Relaxed structures from a DFT study of H2 adsorbed on hydroxylated monoclinic HfO2(-111), with 2.3 terminal OH and 2.3 bridging OH per nm²

They can include metastable forms and reference structures, such as a clean host or a free molecule. Learned potentials proposed many of the starting structures, and made any amorphous part.

A slab (H14Hf36O78), relaxed in r2SCAN+rVV10 with the first 45 atoms held:
128
Lattice="11.8704 0 0 -4.9449 11.0328 0 0 0 28" pbc="T T F"
H 5.751 0.775 5.004
H 0.148 4.439 5
H 6.411 8.122 5.001
O 6.536 0.742 5.556
O 0.933 4.409 5.553
O 7.196 8.091 5.554
H 7.313 2.317 5.789
H 1.708 5.995 5.787
H -3.897 9.674 5.787
O 7.827 3.063 6.194
O 2.221 6.74 6.193
O -3.384 10.418 6.194
O 10.59 0.437 6.717
O 4.985 4.115 6.717
O -0.62 7.793 6.717
O 4.18 0.523 6.891
O -1.425 4.201 6.891
O 4.84 7.878 6.891
O 1.743 1.992 7.309
Hf 9.5 2.307 7.263
O 8.008 5.67 7.308
Hf 3.895 5.984 7.263
O 2.403 9.348 7.307
Hf -1.71 9.662 7.263
Hf 6.26 0.164 7.485
O 8.253 0.694 7.528
Hf 3.756 2.563 7.468
Hf 0.655 3.841 7.484
O 2.648 4.372 7.528
Hf -1.849 6.241 7.467
Hf 6.92 7.519 7.484
O -2.957 8.05 7.527
Hf 4.416 9.918 7.467
Hf 0.508 0.409 7.787
Hf 6.774 4.087 7.787
Hf 1.168 7.764 7.787
O 5.817 2.115 8.188
O 0.213 5.793 8.187
O 6.478 9.47 8.187
O -0.555 2.245 8.378
O 5.71 5.923 8.378
O 0.104 9.6 8.378
O 8.502 3.201 8.729
O 2.897 6.879 8.728
O -2.708 10.556 8.728
O 3.698 2.767 9.435
O -1.906 6.446 9.436
O 4.36 10.121 9.434
O 6.613 0.147 9.785
O 1.007 3.826 9.789
O 7.276 7.503 9.79
O 0.206 0.299 9.939
O 6.47 3.977 9.939
O 0.865 7.654 9.94
Hf 5.49 1.977 10.296
Hf -0.118 5.658 10.302
Hf 6.153 9.331 10.297
Hf -0.267 2.277 10.546
Hf 5.999 5.955 10.546
Hf 0.393 9.632 10.546
O 4.224 0.413 10.615
O -1.381 4.09 10.619
O 4.886 7.769 10.615
O 9.626 1.681 10.677
O 4.02 5.359 10.677
O -1.583 9.036 10.681
Hf 8.51 3.494 10.752
Hf 2.907 7.173 10.751
Hf -2.699 10.849 10.752
Hf 8.361 0.119 10.984
Hf 2.755 3.796 10.986
Hf -2.845 7.471 10.995
O 1.771 1.794 11.357
O 8.035 5.47 11.359
O 2.432 9.15 11.354
O 7.234 1.949 11.502
O 1.632 5.629 11.505
O -3.972 9.305 11.507
O 4.549 3.006 11.848
O 5.212 10.362 11.847
O -1.058 6.676 11.859
O -0.277 2.537 12.578
O 5.984 6.213 12.578
O 0.385 9.901 12.575
O 8.799 3.515 12.918
O 3.207 7.204 12.918
O -2.408 10.882 12.924
O 2.423 3.659 13.086
O -3.18 7.335 13.095
O 3.087 11.016 13.083
Hf 1.471 1.682 13.513
Hf 7.733 5.354 13.512
Hf 2.134 9.039 13.507
O 5.595 1.393 13.744
O 6.256 8.748 13.742
Hf 7.589 1.925 13.807
Hf 4.493 3.212 13.812
O -0.009 5.07 13.758
Hf 1.988 5.609 13.795
Hf -1.113 6.887 13.837
Hf -3.619 9.283 13.806
Hf 5.155 10.567 13.811
O 0.242 0.097 14.005
Hf -1.263 3.466 14.036
O 6.505 3.771 14.007
Hf 5.008 7.146 14.038
O 0.907 7.454 13.967
Hf -0.598 10.824 14.036
O 9.665 1.568 14.409
O 4.053 5.245 14.408
O -1.548 8.929 14.407
O 3.262 1.665 14.575
O -2.353 5.322 14.567
O 3.924 9.02 14.574
O 0.419 2.716 15.103
O 6.683 6.389 15.101
O 1.078 10.064 15.099
H 0.929 3.464 15.504
H 7.198 7.137 15.503
H 1.594 10.811 15.503
O 7.305 1.332 15.732
O 1.687 5.07 15.741
O 7.961 8.697 15.735
H -0.214 6.533 16.225
H 8.092 1.293 16.282
H 2.477 5.033 16.287
H -0.799 6.99 16.347
H -3.128 8.673 16.294

A slab (H14Hf36O78), relaxed in r2SCAN+rVV10 with the first 45 atoms held:
128
Lattice="11.8704 0 0 -4.9449 11.0328 0 0 0 28" pbc="T T F"
H 5.751 0.775 5.004
H 0.148 4.439 5
H 6.411 8.122 5.001
O 6.536 0.742 5.556
O 0.933 4.409 5.553
O 7.196 8.091 5.554
H 7.313 2.317 5.789
H 1.708 5.995 5.787
H -3.897 9.674 5.787
O 7.827 3.063 6.194
O 2.221 6.74 6.193
O -3.384 10.418 6.194
O 10.59 0.437 6.717
O 4.985 4.115 6.717
O -0.62 7.793 6.717
O 4.18 0.523 6.891
O -1.425 4.201 6.891
O 4.84 7.878 6.891
O 1.743 1.992 7.309
Hf 9.5 2.307 7.263
O 8.008 5.67 7.308
Hf 3.895 5.984 7.263
O 2.403 9.348 7.307
Hf -1.71 9.662 7.263
Hf 6.26 0.164 7.485
O 8.253 0.694 7.528
Hf 3.756 2.563 7.468
Hf 0.655 3.841 7.484
O 2.648 4.372 7.528
Hf -1.849 6.241 7.467
Hf 6.92 7.519 7.484
O -2.957 8.05 7.527
Hf 4.416 9.918 7.467
Hf 0.508 0.409 7.787
Hf 6.774 4.087 7.787
Hf 1.168 7.764 7.787
O 5.817 2.115 8.188
O 0.213 5.793 8.187
O 6.478 9.47 8.187
O -0.555 2.245 8.378
O 5.71 5.923 8.378
O 0.104 9.6 8.378
O 8.502 3.201 8.729
O 2.897 6.879 8.728
O -2.708 10.556 8.728
O 3.698 2.767 9.435
O -1.906 6.446 9.436
O 4.36 10.121 9.435
O 6.613 0.147 9.785
O 1.007 3.827 9.788
O 7.276 7.503 9.79
O 0.206 0.298 9.939
O 6.471 3.977 9.939
O 0.866 7.654 9.94
Hf 5.49 1.977 10.296
Hf -0.117 5.657 10.302
Hf 6.153 9.331 10.297
Hf -0.267 2.277 10.546
Hf 5.999 5.955 10.546
Hf 0.393 9.632 10.546
O 4.224 0.413 10.617
O -1.381 4.09 10.619
O 4.886 7.769 10.617
O 9.626 1.681 10.677
O 4.021 5.359 10.677
O -1.584 9.037 10.681
Hf 8.511 3.494 10.753
Hf 2.907 7.172 10.752
Hf -2.699 10.85 10.752
Hf 8.361 0.118 10.985
Hf 2.755 3.797 10.986
Hf -2.845 7.471 10.994
O 1.77 1.795 11.355
O 8.035 5.47 11.359
O 2.432 9.149 11.355
O 7.235 1.949 11.502
O 1.631 5.629 11.506
O -3.972 9.305 11.508
O 4.55 3.007 11.848
O 5.212 10.361 11.848
O -1.056 6.678 11.858
O -0.278 2.536 12.577
O 5.985 6.213 12.577
O 0.387 9.898 12.575
O 8.8 3.518 12.92
O 3.201 7.203 12.922
O -2.409 10.885 12.921
O 2.423 3.659 13.084
O -3.18 7.333 13.094
O 3.087 11.014 13.084
Hf 1.471 1.683 13.512
Hf 7.733 5.355 13.512
Hf 2.133 9.037 13.509
O 5.596 1.393 13.742
O 6.256 8.747 13.744
Hf 7.59 1.925 13.806
Hf 4.493 3.212 13.811
O -0.012 5.071 13.757
Hf 1.985 5.606 13.803
Hf -1.115 6.888 13.836
Hf -3.619 9.284 13.805
Hf 5.155 10.566 13.811
O 0.242 0.096 14.006
Hf -1.261 3.463 14.036
O 6.506 3.771 14.007
Hf 5.007 7.145 14.038
O 0.905 7.454 13.991
Hf -0.599 10.826 14.033
O 9.664 1.566 14.409
O 4.059 5.245 14.405
O -1.547 8.934 14.396
O 3.263 1.666 14.574
O -2.353 5.324 14.575
O 3.923 9.019 14.575
O 0.418 2.714 15.101
O 6.683 6.39 15.101
O 1.074 10.064 15.101
H 0.933 3.463 15.501
H 7.199 7.139 15.501
H 1.59 10.813 15.503
O 7.304 1.333 15.732
O 1.708 5.02 15.734
O 7.969 8.691 15.732
H -0.455 7.174 16.235
H 8.091 1.293 16.282
H 2.502 4.972 16.272
H -0.91 6.583 16.324
H -3.117 8.654 16.284

A slab (H14Hf36O78), relaxed in r2SCAN+rVV10 with the first 45 atoms held:
128
Lattice="11.8704 0 0 -4.9449 11.0328 0 0 0 28" pbc="T T F"
H 5.751 0.775 5.004
H 0.148 4.439 5
H 6.411 8.122 5.001
O 6.536 0.742 5.556
O 0.933 4.409 5.553
O 7.196 8.091 5.554
H 7.313 2.317 5.789
H 1.708 5.995 5.787
H -3.897 9.674 5.787
O 7.827 3.063 6.194
O 2.221 6.74 6.193
O -3.384 10.418 6.194
O 10.59 0.437 6.717
O 4.985 4.115 6.717
O -0.62 7.793 6.717
O 4.18 0.523 6.891
O -1.425 4.201 6.891
O 4.84 7.878 6.891
O 1.743 1.992 7.309
Hf 9.5 2.307 7.263
O 8.008 5.67 7.308
Hf 3.895 5.984 7.263
O 2.403 9.348 7.307
Hf -1.71 9.662 7.263
Hf 6.26 0.164 7.485
O 8.253 0.694 7.528
Hf 3.756 2.563 7.468
Hf 0.655 3.841 7.484
O 2.648 4.372 7.528
Hf -1.849 6.241 7.467
Hf 6.92 7.519 7.484
O -2.957 8.05 7.527
Hf 4.416 9.918 7.467
Hf 0.508 0.409 7.787
Hf 6.774 4.087 7.787
Hf 1.168 7.764 7.787
O 5.817 2.115 8.188
O 0.213 5.793 8.187
O 6.478 9.47 8.187
O -0.555 2.245 8.378
O 5.71 5.923 8.378
O 0.104 9.6 8.378
O 8.502 3.201 8.729
O 2.897 6.879 8.728
O -2.708 10.556 8.728
O 3.698 2.767 9.435
O -1.906 6.446 9.436
O 4.36 10.121 9.434
O 6.613 0.147 9.785
O 1.007 3.827 9.788
O 7.276 7.503 9.789
O 0.206 0.298 9.939
O 6.471 3.977 9.938
O 0.865 7.655 9.939
Hf 5.49 1.977 10.296
Hf -0.118 5.658 10.302
Hf 6.153 9.331 10.296
Hf -0.267 2.277 10.545
Hf 5.999 5.955 10.546
Hf 0.393 9.632 10.546
O 4.224 0.413 10.617
O -1.381 4.09 10.619
O 4.886 7.769 10.617
O 9.626 1.681 10.676
O 4.02 5.36 10.677
O -1.584 9.036 10.681
Hf 8.511 3.494 10.752
Hf 2.907 7.173 10.751
Hf -2.699 10.85 10.752
Hf 8.361 0.118 10.985
Hf 2.755 3.797 10.985
Hf -2.845 7.471 10.994
O 1.77 1.795 11.355
O 8.035 5.471 11.358
O 2.432 9.149 11.355
O 7.235 1.949 11.502
O 1.631 5.629 11.505
O -3.972 9.305 11.507
O 4.55 3.008 11.847
O 5.212 10.362 11.847
O -1.056 6.679 11.859
O -0.278 2.537 12.577
O 5.985 6.213 12.577
O 0.387 9.898 12.575
O 8.8 3.518 12.919
O 3.201 7.203 12.921
O -2.409 10.885 12.921
O 2.423 3.659 13.083
O -3.18 7.333 13.094
O 3.087 11.014 13.083
Hf 1.471 1.683 13.512
Hf 7.732 5.354 13.511
Hf 2.132 9.038 13.509
O 5.595 1.393 13.739
O 6.256 8.748 13.743
Hf 7.589 1.925 13.804
Hf 4.493 3.212 13.81
O -0.012 5.071 13.758
Hf 1.984 5.606 13.802
Hf -1.116 6.888 13.836
Hf -3.619 9.284 13.803
Hf 5.155 10.566 13.811
O 0.241 0.097 14.005
Hf -1.262 3.464 14.036
O 6.506 3.77 14.007
Hf 5.007 7.145 14.037
O 0.906 7.453 13.993
Hf -0.599 10.825 14.033
O 9.663 1.567 14.409
O 4.059 5.245 14.403
O -1.547 8.933 14.396
O 3.263 1.666 14.574
O -2.355 5.324 14.573
O 3.923 9.02 14.575
O 0.419 2.714 15.1
O 6.683 6.39 15.1
O 1.075 10.065 15.1
H 0.934 3.463 15.499
H 7.199 7.14 15.5
H 1.591 10.815 15.501
O 7.301 1.33 15.729
O 1.711 5.022 15.734
O 7.969 8.692 15.731
H -0.375 7.039 16.22
H 8.088 1.29 16.279
H 2.511 4.968 16.263
H -0.963 6.58 16.314
H -3.117 8.664 16.285
